Relaxed structures: Pnnm Pd2B(101) on I-42d CuGaS2(101)

2 cells of Pd2B(101) on 2 of CuGaS2(101), with [010] along [010]; the film is strained by +3.8% and +3.4% in the plane and −4.1% along its normal. The learned potential PET-MAD placed the film on the substrate, for up to three pairs of terminations. DFT then relaxed up to 6 Å on each side of the interface, with the rest of the substrate held and the rest of the film rigid, and the same atoms of each slab alone.

The interface (20 B, 20 Cu, 20 Ga, 40 Pd and 40 S atoms), relaxed in r2SCAN+rVV10:
140
Lattice="5.3055 0 0 0 11.7306 0 0 0 48" pbc="T T F"
S 3.98 5.031 6.663
S 1.327 10.896 6.663
S 1.266 2.735 7.65
S 3.919 8.601 7.65
Ga 2.272 0.771 7.788
Ga 4.925 6.636 7.788
Ga 2.645 4.394 8.342
Ga 5.298 10.259 8.342
S 4.054 0.371 9.071
S 1.401 6.236 9.071
Cu 0.099 2.175 9.531
Cu 2.752 8.04 9.531
S 3.967 3.873 10.173
S 1.314 9.738 10.173
Cu 5.272 5.646 10.754
Cu 2.62 11.511 10.754
S 1.327 1.569 11.366
S 3.98 7.435 11.366
Ga 2.653 3.332 11.955
Ga 0 9.197 11.955
S 1.324 5.098 12.546
S 3.977 10.964 12.546
Ga 0 0.999 13.138
Ga 2.653 6.865 13.138
S 3.979 2.767 13.731
S 1.326 8.632 13.731
Cu 0 4.532 14.321
Cu 2.653 10.397 14.321
S 1.329 0.433 14.912
S 3.982 6.298 14.912
Cu 2.653 2.199 15.504
Cu 0 8.065 15.504
S 1.326 3.964 16.093
S 3.979 9.83 16.093
Ga 2.653 5.732 16.687
Ga 0 11.597 16.687
S 3.977 1.633 17.278
S 1.324 7.498 17.278
Ga 0 3.399 17.87
Ga 2.653 9.264 17.87
S 3.979 5.166 18.463
S 1.326 11.032 18.463
Cu 2.653 1.066 19.052
Cu 0 6.931 19.052
S 1.329 2.832 19.644
S 3.982 8.698 19.644
Cu 2.653 4.599 20.235
Cu 0 10.464 20.235
S 3.979 0.499 20.825
S 1.326 6.364 20.825
Ga 0 2.266 21.419
Ga 2.653 8.131 21.419
S 3.977 4.032 22.01
S 1.324 9.898 22.01
Ga 0 5.798 22.601
Ga 2.653 11.664 22.601
S 1.326 1.701 23.195
S 3.979 7.566 23.195
Cu 2.653 3.466 23.784
Cu 0 9.331 23.784
S 1.335 5.236 24.369
S 3.978 11.099 24.367
Cu 0.038 1.093 25.009
Cu 2.721 6.946 25.005
S 3.994 2.889 25.485
S 1.392 8.725 25.497
Ga 5.289 4.665 26.116
Ga 2.665 10.521 26.161
S 1.289 0.501 26.839
S 3.966 6.384 26.842
Ga 2.632 2.289 27.218
Ga 0.029 8.197 27.24
S 4.222 10.088 27.773
S 1.291 4.07 27.897
Cu 2.836 5.524 28.75
S 3.976 1.869 28.95
S 1.419 7.671 29.047
Cu 0.501 0.526 29.194
Cu 3.282 8.985 29.412
Cu 4.76 4.034 29.451
Pd 2.65 0.771 30.635
Pd 1.703 3.595 30.67
Pd 1.337 9.784 30.741
B 0.635 7.715 30.816
B 0.797 1.72 31.042
B 3.539 4.757 30.96
Pd 2.79 6.671 30.99
B 3.296 10.536 31.034
Pd 0.021 5.816 31.579
Pd 4.28 8.822 31.748
Pd 5.097 11.718 31.706
Pd 4.362 2.922 31.765
Pd 1.473 1.902 33.047
Pd 2.535 4.779 32.995
Pd 1.426 7.871 33.009
Pd 2.519 10.735 33.021
B 0.657 0.045 33.624
B 3.351 2.953 33.598
B 0.745 5.942 33.559
B 3.274 8.828 33.604
Pd 4.13 6.945 34.146
Pd 4.129 1.093 34.18
Pd 5.162 4.103 34.202
Pd 5.123 9.936 34.217
Pd 1.529 0.112 35.507
Pd 2.521 3.044 35.506
Pd 1.529 5.977 35.507
Pd 2.521 8.91 35.506
B 3.353 1.17 36.097
B 0.699 4.099 36.098
B 3.353 7.035 36.097
B 0.699 9.965 36.098
Pd 5.175 2.226 36.689
Pd 4.181 5.158 36.686
Pd 5.175 8.091 36.689
Pd 4.181 11.024 36.686
Pd 2.533 1.222 38.004
Pd 1.525 4.151 38.004
Pd 2.533 7.088 38.004
Pd 1.525 10.017 38.004
B 0.694 2.307 38.619
B 3.36 5.243 38.619
B 0.694 8.172 38.619
B 3.36 11.108 38.619
Pd 5.257 0.392 39.104
Pd 4.107 3.327 39.104
Pd 5.257 6.257 39.104
Pd 4.107 9.193 39.104
Pd 1.537 2.321 40.544
Pd 2.51 5.25 40.54
Pd 1.537 8.186 40.544
Pd 2.51 11.116 40.54
B 0.703 0.472 41.105
B 3.345 3.404 41.102
B 0.703 6.337 41.105
B 3.345 9.27 41.102
Pd 4.14 1.521 41.37
Pd 5.21 4.458 41.375
Pd 4.14 7.386 41.37
Pd 5.21 10.323 41.375

The strained slab of Pnnm Pd2B(101) alone (20 B and 40 Pd atoms), relaxed in r2SCAN+rVV10:
60
Lattice="5.3055 0 0 0 11.7306 0 0 0 24" pbc="T T F"
Pd 2.554 0.787 6.761
Pd 1.493 3.719 6.762
Pd 2.554 6.652 6.761
Pd 1.493 9.585 6.762
B 0.708 1.81 6.988
B 3.338 4.743 6.989
B 0.708 7.675 6.989
B 3.338 10.609 6.989
Pd 4.196 2.901 7.549
Pd 5.155 5.833 7.549
Pd 4.196 8.767 7.549
Pd 5.156 11.698 7.549
Pd 1.461 1.914 8.989
Pd 2.585 4.848 8.99
Pd 1.461 7.779 8.989
Pd 2.585 10.713 8.99
B 0.687 0.003 9.482
B 3.358 2.936 9.481
B 0.687 5.868 9.482
B 3.358 8.801 9.481
Pd 4.176 1.098 10.09
Pd 5.175 4.029 10.089
Pd 4.176 6.963 10.09
Pd 5.175 9.895 10.089
Pd 1.525 0.102 11.411
Pd 2.517 3.035 11.41
Pd 1.525 5.968 11.411
Pd 2.517 8.901 11.41
B 3.349 1.161 12
B 0.695 4.09 12.002
B 3.349 7.026 12
B 0.695 9.956 12.002
Pd 5.171 2.217 12.593
Pd 4.177 5.149 12.59
Pd 5.171 8.082 12.593
Pd 4.177 11.014 12.59
Pd 2.529 1.213 13.908
Pd 1.521 4.142 13.908
Pd 2.529 7.078 13.908
Pd 1.521 10.007 13.908
B 0.69 2.298 14.522
B 3.356 5.234 14.523
B 0.69 8.163 14.522
B 3.356 11.099 14.523
Pd 5.253 0.382 15.008
Pd 4.103 3.318 15.008
Pd 5.253 6.248 15.008
Pd 4.103 9.183 15.008
Pd 1.534 2.312 16.447
Pd 2.507 5.241 16.443
Pd 1.534 8.177 16.447
Pd 2.507 11.107 16.443
B 0.699 0.463 17.009
B 3.341 3.395 17.006
B 0.699 6.328 17.009
B 3.341 9.26 17.006
Pd 4.136 1.512 17.274
Pd 5.207 4.449 17.279
Pd 4.136 7.377 17.274
Pd 5.207 10.314 17.279

The interface (20 B, 20 Cu, 20 Ga, 40 Pd and 40 S atoms), relaxed in r2SCAN+rVV10:
140
Lattice="5.3055 0 0 0 11.7306 0 0 0 48" pbc="T T F"
S 3.659 1.563 6.597
S 1.006 7.428 6.597
Cu 5.232 0.267 7.151
Cu 2.58 6.132 7.151
Cu 5.001 2.854 7.803
Cu 2.348 8.719 7.803
S 4.074 4.95 8.103
S 1.421 10.816 8.103
Ga 2.738 0.956 8.554
Ga 0.085 6.821 8.554
S 1.361 2.685 9.259
S 4.013 8.55 9.259
Ga 2.645 4.486 9.849
Ga 5.298 10.351 9.849
S 3.971 0.38 10.433
S 1.318 6.245 10.433
Cu 0.001 2.138 11.011
Cu 2.654 8.004 11.011
S 3.982 3.899 11.61
S 1.329 9.764 11.61
Cu 0 5.665 12.201
Cu 2.653 11.53 12.201
S 1.326 1.565 12.791
S 3.979 7.43 12.791
Ga 2.653 3.332 13.384
Ga 0 9.197 13.384
S 1.324 5.098 13.976
S 3.977 10.964 13.976
Ga 0 0.999 14.567
Ga 2.653 6.865 14.567
S 3.979 2.767 15.161
S 1.326 8.632 15.161
Cu 0 4.532 15.75
Cu 2.653 10.397 15.75
S 1.329 0.433 16.342
S 3.982 6.298 16.342
Cu 2.653 2.199 16.933
Cu 0 8.065 16.933
S 1.326 3.964 17.523
S 3.979 9.83 17.523
Ga 2.653 5.732 18.116
Ga 0 11.597 18.116
S 3.977 1.633 18.708
S 1.324 7.498 18.708
Ga 0 3.399 19.299
Ga 2.653 9.264 19.299
S 3.979 5.166 19.893
S 1.326 11.032 19.893
Cu 2.653 1.066 20.482
Cu 0 6.931 20.482
S 1.329 2.832 21.074
S 3.982 8.698 21.074
Cu 2.653 4.599 21.665
Cu 0 10.464 21.665
S 3.979 0.499 22.255
S 1.326 6.364 22.255
Ga 0 2.266 22.848
Ga 2.653 8.131 22.848
S 3.977 4.032 23.44
S 1.324 9.898 23.44
Ga 0.019 5.793 24.046
Ga 2.643 11.673 24.001
S 1.334 1.716 24.6
S 3.966 7.534 24.641
Cu 2.655 3.463 25.227
Cu 5.298 9.298 25.213
S 3.996 11.105 25.718
S 1.336 5.236 25.853
Cu 5.271 1.165 26.342
Cu 2.712 6.995 26.496
S 3.975 2.924 27.012
S 1.292 8.7 26.977
Ga 2.564 10.506 27.398
Ga 5.153 4.818 27.542
S 1.297 0.526 28.046
S 4.052 6.603 28.305
Ga 3.026 1.781 28.798
Ga 0.387 8.304 29.137
S 4.067 10.124 29.076
S 1.051 4.187 29.477
Pd 2.505 9.124 30.635
Pd 3.625 0.252 30.735
Pd 3.598 6.097 30.723
Pd 2.752 3.147 30.77
B 1.648 5.279 30.847
B 1.741 10.939 31.238
B 4.443 2.05 31.32
B 4.275 7.931 31.297
Pd 0.893 7.118 31.601
Pd 0.977 1.091 31.708
Pd 5.241 3.982 31.745
Pd 5.27 9.841 31.781
Pd 2.413 5.051 32.973
Pd 3.435 8.005 33.135
Pd 3.509 2.116 33.179
Pd 2.462 10.871 33.173
B 4.264 4.054 33.596
B 1.627 6.872 33.643
B 1.656 1.079 33.672
B 4.342 9.877 33.665
Pd 5.128 0.024 34.225
Pd 5.104 5.881 34.202
Pd 0.811 2.936 34.258
Pd 0.8 8.746 34.257
Pd 2.501 0.993 35.563
Pd 3.494 3.926 35.562
Pd 2.501 6.859 35.563
Pd 3.494 9.791 35.562
B 1.671 2.871 36.154
B 4.325 5.801 36.152
B 1.671 8.736 36.154
B 4.325 11.666 36.152
Pd 5.153 1.812 36.742
Pd 0.841 4.744 36.745
Pd 5.153 7.677 36.742
Pd 0.841 10.61 36.745
Pd 2.498 2.819 38.06
Pd 3.505 5.748 38.06
Pd 2.498 8.684 38.06
Pd 3.505 11.613 38.06
B 4.332 1.727 38.675
B 1.666 4.663 38.674
B 4.332 7.593 38.675
B 1.666 10.529 38.674
Pd 0.924 0.713 39.16
Pd 5.08 3.643 39.16
Pd 0.924 6.579 39.16
Pd 5.08 9.508 39.16
Pd 3.483 1.72 40.595
Pd 2.51 4.65 40.599
Pd 3.483 7.585 40.595
Pd 2.51 10.515 40.599
B 1.676 0.633 41.16
B 4.317 3.566 41.158
B 1.676 6.498 41.16
B 4.317 9.431 41.158
Pd 0.877 2.512 41.431
Pd 5.112 5.449 41.426
Pd 0.877 8.378 41.431
Pd 5.112 11.315 41.426
